Relaxed structures: Fm-3m PtIn2(110) on Fd-3m Ti2C(110)

2 cells of PtIn2(110) on 1 of Ti2C(110), with [001] along [1-10]; the film is strained by −4.7% and −4.7% in the plane and +5.1% along its normal. The learned potential PET-MAD placed the film on the substrate, for up to three pairs of terminations. DFT then relaxed up to 6 Å on each side of the interface, with the rest of the substrate held and the rest of the film rigid, and the same atoms of each slab alone.

The interface (16 C, 24 In, 12 Pt and 32 Ti atoms), relaxed in r2SCAN+rVV10:
84
Lattice="6.0895 0 0 0 8.6118 0 0 0 38.4" pbc="T T F"
C 0.01 3.021 6.699
C 3.052 7.747 6.695
Ti 3.042 1.04 6.766
Ti 6.088 1.114 6.764
Ti 1.422 3.2 8.093
Ti 4.675 3.202 8.088
Ti 1.631 7.561 8.087
Ti 4.467 7.564 8.089
C 1.525 1.073 8.152
C 4.568 1.076 8.151
Ti 3.046 1.043 9.615
Ti 0.002 1.108 9.612
C 0.003 3.234 9.616
C 3.048 7.528 9.614
Ti 0.001 5.34 9.727
Ti 3.044 5.425 9.728
Ti 1.453 3.279 11.143
Ti 4.636 3.278 11.141
Ti 1.589 7.486 11.139
Ti 4.499 7.486 11.143
C 1.524 5.38 11.157
C 4.568 5.381 11.158
Ti 0 5.331 12.588
Ti 3.045 5.434 12.588
Ti 3.045 1.025 12.733
Ti 0 1.127 12.733
C 0 3.229 12.66
C 3.045 7.535 12.66
C 1.52 1.08 14.158
C 4.571 1.075 14.161
Ti 1.44 3.185 14.192
Ti 4.643 3.181 14.186
Ti 1.603 7.58 14.194
Ti 4.49 7.58 14.194
Ti 3.042 1.042 15.581
Ti 0.003 1.127 15.617
C 6.082 3.237 15.7
C 3.05 7.543 15.716
Ti 6.086 5.327 15.846
Ti 3.05 5.439 15.857
Ti 4.619 3.235 17.184
Ti 1.458 3.261 17.213
Ti 1.54 7.495 17.153
Ti 4.529 7.478 17.197
C 1.528 5.384 17.282
C 4.568 5.353 17.304
Pt 5.975 0.917 18.302
In 2.948 1.183 18.478
Ti 0.036 5.338 18.745
Ti 3.033 5.309 18.758
Pt 1.62 3.255 19.831
In 1.486 7.647 19.984
In 4.604 7.612 20.009
In 4.945 3.024 20.076
In 1.485 5.243 21.907
In 1.486 1.231 22.018
In 4.729 5.431 22.143
Pt 3.228 3.236 22.215
Pt 3.029 7.529 22.231
In 4.715 1.01 22.294
In 1.731 3.231 24.519
In 4.632 3.245 24.546
Pt 0.142 5.376 24.477
In 1.697 7.528 24.538
In 4.603 7.511 24.539
Pt 0.13 1.073 24.571
In 1.589 1.077 26.901
In 4.764 1.077 26.902
Pt 3.178 3.23 26.903
In 1.589 5.383 26.901
In 4.764 5.383 26.902
Pt 3.178 7.536 26.903
Pt 0.135 1.076 29.267
In 1.711 3.229 29.259
In 4.647 3.229 29.257
Pt 0.135 5.381 29.267
In 1.711 7.535 29.259
In 4.647 7.535 29.257
Pt 3.178 3.226 31.523
Pt 3.178 7.532 31.523
In 1.585 1.072 31.771
In 4.772 1.073 31.768
In 1.585 5.378 31.771
In 4.772 5.379 31.768

The strained slab of Fm-3m PtIn2(110) alone (24 In and 12 Pt atoms), relaxed in r2SCAN+rVV10:
36
Lattice="6.0895 0 0 0 8.6118 0 0 0 25.6" pbc="T T F"
In 1.751 3.222 6.767
In 4.655 3.222 6.767
In 1.751 7.528 6.766
In 4.655 7.528 6.768
Pt 0.159 1.069 6.982
Pt 0.159 5.375 6.982
Pt 3.203 3.223 9.224
Pt 3.203 7.529 9.225
In 1.622 1.07 9.259
In 4.783 1.07 9.258
In 1.622 5.376 9.259
In 4.783 5.376 9.258
Pt 0.158 1.071 11.591
In 1.758 3.224 11.611
In 4.647 3.224 11.611
Pt 0.158 5.376 11.591
In 1.757 7.529 11.611
In 4.647 7.529 11.611
In 1.614 1.071 13.978
In 4.789 1.071 13.979
Pt 3.203 3.224 13.98
In 1.614 5.377 13.978
In 4.789 5.377 13.979
Pt 3.203 7.53 13.98
Pt 0.16 1.07 16.344
In 1.736 3.223 16.336
In 4.672 3.223 16.334
Pt 0.16 5.376 16.344
In 1.736 7.529 16.336
In 4.672 7.529 16.334
Pt 3.203 3.22 18.6
Pt 3.203 7.526 18.6
In 1.611 1.066 18.848
In 4.797 1.067 18.845
In 1.611 5.372 18.848
In 4.797 5.373 18.845

The interface (16 C, 24 In, 12 Pt and 32 Ti atoms), relaxed in r2SCAN+rVV10:
84
Lattice="6.0895 0 0 0 8.6118 0 0 0 38.4" pbc="T T F"
C 0.007 3.052 6.63
Ti 3.046 0.985 6.736
Ti 0.002 1.136 6.678
Ti 1.427 3.211 8.006
Ti 4.669 3.213 8
C 1.526 1.091 8.093
C 4.57 1.091 8.09
Ti 1.596 7.594 8.093
Ti 4.496 7.596 8.092
Ti 0.003 1.127 9.542
C 0.002 3.244 9.543
Ti 3.048 1.032 9.55
Ti 3.045 5.428 9.645
C 3.047 7.522 9.562
Ti 0 5.336 9.662
Ti 1.452 3.28 11.073
Ti 4.637 3.279 11.071
C 1.524 5.381 11.089
C 4.568 5.381 11.089
Ti 1.589 7.486 11.079
Ti 4.5 7.486 11.081
Ti 0 5.331 12.521
Ti 3.045 5.434 12.521
C 0 3.229 12.594
C 3.045 7.535 12.594
Ti 3.045 1.025 12.666
Ti 0 1.127 12.666
C 1.523 1.078 14.099
C 4.567 1.071 14.089
Ti 1.44 3.189 14.137
Ti 4.641 3.184 14.125
Ti 1.593 7.582 14.118
Ti 4.484 7.576 14.114
Ti 3.046 1.025 15.534
Ti 6.085 1.122 15.516
C 3.03 7.518 15.628
C 6.076 3.222 15.659
Ti 6.078 5.323 15.786
Ti 3.021 5.407 15.758
Ti 1.473 3.294 17.142
Ti 4.537 3.262 17.094
Ti 4.503 7.48 17.094
C 4.542 5.381 17.218
Ti 1.643 7.52 17.177
C 1.506 5.43 17.261
Pt 2.904 1.294 18.17
In 5.96 0.996 18.386
Ti 6.029 5.395 18.68
Ti 3.044 5.478 18.687
C 3.165 7.607 18.668
Pt 4.849 7.457 19.875
In 4.51 3.117 19.977
In 1.537 3.169 20.006
In 1.568 7.753 20.184
In 4.498 5.525 21.956
In 4.495 0.995 22.122
In 1.653 5.363 22.24
Pt 6.054 3.265 22.253
In 1.642 1.174 22.382
Pt 0.093 7.561 22.364
In 1.525 3.288 24.602
In 4.726 3.277 24.596
Pt 3.156 5.417 24.568
In 1.558 7.559 24.636
In 4.726 7.568 24.639
Pt 3.147 1.125 24.664
In 1.7 1.119 26.988
In 4.614 1.119 26.987
Pt 0.113 3.272 26.988
In 1.7 5.425 26.988
In 4.614 5.425 26.987
Pt 0.113 7.578 26.988
In 1.583 3.271 29.342
In 4.737 3.271 29.345
In 1.583 7.577 29.342
In 4.737 7.577 29.345
Pt 3.16 1.118 29.352
Pt 3.16 5.424 29.352
Pt 0.114 3.268 31.609
Pt 0.114 7.574 31.609
In 1.708 1.115 31.854
In 4.611 1.114 31.857
In 1.708 5.421 31.854
In 4.611 5.42 31.857

The interface (16 C, 24 In, 12 Pt and 32 Ti atoms), relaxed in r2SCAN+rVV10:
84
Lattice="6.0895 0 0 0 8.6118 0 0 0 40.32" pbc="T T F"
Ti 0.004 5.314 7.364
Ti 3.048 5.43 7.364
Ti 1.462 3.28 8.737
Ti 4.637 3.276 8.735
C 1.527 5.379 8.725
C 4.572 5.378 8.724
Ti 1.591 7.48 8.739
Ti 4.505 7.48 8.739
C 0.004 3.213 10.205
Ti 0.005 5.327 10.189
Ti 3.05 5.437 10.189
C 3.049 7.548 10.207
Ti 3.046 1.027 10.291
Ti 0.001 1.125 10.289
C 1.524 1.075 11.736
C 4.57 1.074 11.736
Ti 1.455 3.178 11.729
Ti 4.635 3.179 11.726
Ti 1.592 7.584 11.727
Ti 4.498 7.585 11.729
Ti 3.045 1.025 13.171
Ti 0 1.127 13.171
C 0 3.229 13.243
C 3.045 7.535 13.243
Ti 0 5.331 13.315
Ti 3.045 5.434 13.315
Ti 1.443 3.276 14.775
Ti 4.64 3.277 14.77
C 1.515 5.381 14.753
C 4.57 5.382 14.753
Ti 1.596 7.487 14.771
Ti 4.488 7.488 14.775
Ti 6.086 5.335 16.187
Ti 3.041 5.433 16.201
Ti 3.035 1.032 16.337
C 6.082 3.245 16.313
C 3.039 7.542 16.283
Ti 6.08 1.118 16.361
C 1.5 1.076 17.814
C 4.568 1.077 17.815
Ti 1.435 3.226 17.846
Ti 4.628 3.226 17.836
Ti 1.579 7.546 17.794
Ti 4.49 7.546 17.8
Pt 3.026 5.196 18.794
Ti 3.031 0.849 19.152
Ti 6.079 1.178 19.243
C 6.069 3.212 19.255
C 3.03 7.329 19.314
In 4.525 3.907 20.803
In 1.49 3.952 20.806
In 1.454 7.853 21.008
In 4.57 7.873 21.019
Pt 2.976 1.741 21.4
Pt 6.047 3.741 23.162
In 1.591 5.834 23.327
In 4.41 5.827 23.323
Pt 6.04 7.934 23.366
In 1.46 1.546 23.54
In 4.523 1.552 23.523
In 1.378 3.709 25.716
In 4.622 3.705 25.715
Pt 3.002 5.829 25.724
Pt 2.999 1.547 25.794
In 1.401 7.973 25.756
In 4.597 7.977 25.755
In 1.543 1.531 28.124
In 4.457 1.53 28.123
Pt 6.045 3.684 28.125
In 1.543 5.837 28.124
In 4.457 5.837 28.123
Pt 6.045 7.99 28.125
Pt 3.003 1.53 30.489
In 1.426 3.683 30.479
In 4.579 3.683 30.481
Pt 3.003 5.835 30.489
In 1.426 7.989 30.479
In 4.579 7.989 30.481
Pt 6.046 3.68 32.745
Pt 6.046 7.986 32.745
In 1.55 1.527 32.99
In 4.453 1.526 32.993
In 1.55 5.833 32.99
In 4.453 5.832 32.993
